Relaxed surfaces of YC2 (I4/mmm)

Miller indices refer to the conventional cell with roughly a = 3.7 Å, c = 6.2 Å. A slab's termination, or an adsorbate's site, needn't be the most stable one. Unless it was free, the lattice is the bulk crystal's, which may come from another functional.

A (110) slab with H added as an adsorbate (C24HY12), relaxed in RPBE with the first 18 atoms held:
37
Lattice="-4.7555 4.0155 0 -2.7082 -8.031 0 0 0 23.1833" pbc="T T F"
C -5.273 -2.426 6.325
C -1.2 -2.426 6.325
C -6.263 -1.59 6.325
C -2.19 -1.59 6.325
C -1.883 1.59 6.325
C -2.873 2.426 6.325
Y -3.391 -4.015 6.553
Y -4.073 0 6.553
Y 0 0 6.553
C -2.888 -4.44 9.027
C -3.894 -3.591 9.027
C -3.57 -0.425 9.027
C -4.576 0.425 9.027
C -0.503 0.425 9.027
C -4.252 3.591 9.027
Y -5.768 -2.008 9.065
Y -1.695 -2.008 9.065
Y -2.378 2.008 9.065
C -5.223 -2.47 11.64
C -6.219 -1.626 11.636
Y -4.07 0.038 11.619
Y -0.036 -0.011 11.618
C -4.593 -6.431 11.66
C -1.212 -2.424 11.66
C -2.213 -1.567 11.666
C -2.899 2.443 11.665
Y -3.341 -4.057 11.772
Y -5.169 -5.932 14.132
Y -5.704 -2.06 14.123
Y -1.799 -1.944 14.131
C -2.894 -4.436 14.348
C -3.285 -7.542 14.391
C -3.933 -3.56 14.367
C -3.653 -0.334 14.356
C -4.65 0.486 14.391
C -4.358 3.657 14.355
H -2.465 -4.809 15.343

A (110) slab with H added as an adsorbate (C24HY12), relaxed in RPBE with the first 18 atoms held:
37
Lattice="-4.7555 4.0155 0 -2.7082 -8.031 0 0 0 23.1833" pbc="T T F"
C -5.273 -2.426 6.325
C -1.2 -2.426 6.325
C -6.263 -1.59 6.325
C -2.19 -1.59 6.325
C -1.883 1.59 6.325
C -2.873 2.426 6.325
Y -3.391 -4.015 6.553
Y -4.073 0 6.553
Y 0 0 6.553
C -2.888 -4.44 9.027
C -3.894 -3.591 9.027
C -3.57 -0.425 9.027
C -4.576 0.425 9.027
C -0.503 0.425 9.027
C -4.252 3.591 9.027
Y -5.768 -2.008 9.065
Y -1.695 -2.008 9.065
Y -2.378 2.008 9.065
Y -2.718 -8.02 11.584
Y -3.38 -4.026 11.584
C -1.185 -2.425 11.647
C -2.206 -1.59 11.647
C -4.582 -6.436 11.676
C -5.58 -5.601 11.723
C -5.274 -2.43 11.723
C -6.272 -1.595 11.676
Y -4.073 0 11.687
C -3.619 -3.709 14.146
Y -1.695 -2.008 14.112
C -4.527 3.709 14.146
Y -5.233 -5.768 14.344
C -2.672 -4.569 14.302
Y -5.622 -2.263 14.344
C -0.719 0.554 14.302
C -3.603 -0.441 14.407
C -4.543 0.441 14.407
H -5.427 -4.015 15.774

A (110) slab with OH added as an adsorbate (C24HOY12), relaxed in RPBE with the first 18 atoms held:
38
Lattice="-4.7555 4.0155 0 -2.7082 -8.031 0 0 0 23.1833" pbc="T T F"
C -5.273 -2.426 6.325
C -1.2 -2.426 6.325
C -6.263 -1.59 6.325
C -2.19 -1.59 6.325
C -1.883 1.59 6.325
C -2.873 2.426 6.325
Y -3.391 -4.015 6.553
Y -4.073 0 6.553
Y 0 0 6.553
C -2.888 -4.44 9.027
C -3.894 -3.591 9.027
C -3.57 -0.425 9.027
C -4.576 0.425 9.027
C -0.503 0.425 9.027
C -4.252 3.591 9.027
Y -5.768 -2.008 9.065
Y -1.695 -2.008 9.065
Y -2.378 2.008 9.065
Y -4.074 -0.001 11.557
Y -3.374 -3.996 11.659
C -5.264 -2.43 11.662
C -1.202 -2.426 11.697
C -6.269 -1.581 11.662
C -2.19 -1.591 11.697
Y -0.018 -0.021 11.659
C -1.878 1.58 11.661
C -2.884 2.429 11.661
Y -5.08 -6.016 14.143
Y -5.776 -2.017 14.143
C -3.182 -7.591 14.339
C -2.919 -4.457 14.342
C -6.95 -4.408 14.339
C -3.905 -3.624 14.342
C -3.585 -0.415 14.281
C -4.564 0.412 14.281
Y -1.694 -2.007 14.708
O -1.691 -2.003 16.736
H -1.687 -1.998 17.697

A (110) slab with OH added as an adsorbate (C24HOY12), relaxed in RPBE with the first 18 atoms held:
38
Lattice="-4.7555 4.0155 0 -2.7082 -8.031 0 0 0 23.1833" pbc="T T F"
C -5.273 -2.426 6.325
C -1.2 -2.426 6.325
C -6.263 -1.59 6.325
C -2.19 -1.59 6.325
C -1.883 1.59 6.325
C -2.873 2.426 6.325
Y -3.391 -4.015 6.553
Y -4.073 0 6.553
Y 0 0 6.553
C -2.888 -4.44 9.027
C -3.894 -3.591 9.027
C -3.57 -0.425 9.027
C -4.576 0.425 9.027
C -0.503 0.425 9.027
C -4.252 3.591 9.027
Y -5.768 -2.008 9.065
Y -1.695 -2.008 9.065
Y -2.378 2.008 9.065
C -4.587 -6.435 11.646
Y -3.402 -4.001 11.579
Y -4.084 -0.003 11.571
C -2.9 2.431 11.645
C -5.272 -2.42 11.691
C -1.219 -2.417 11.732
C -6.267 -1.585 11.739
C -2.214 -1.581 11.692
Y -0.01 0.008 11.705
C -3.23 -4.294 14.119
C -4.303 0.298 14.104
Y -2.405 2.005 14.102
C -4.158 -3.432 14.347
C -3.367 -0.561 14.32
C -3.19 -7.573 14.426
Y -1.54 -2.263 14.406
Y -5.949 -1.703 14.414
C -4.305 3.581 14.419
O -1.364 -3.986 16.055
H -2.196 -4.053 16.551
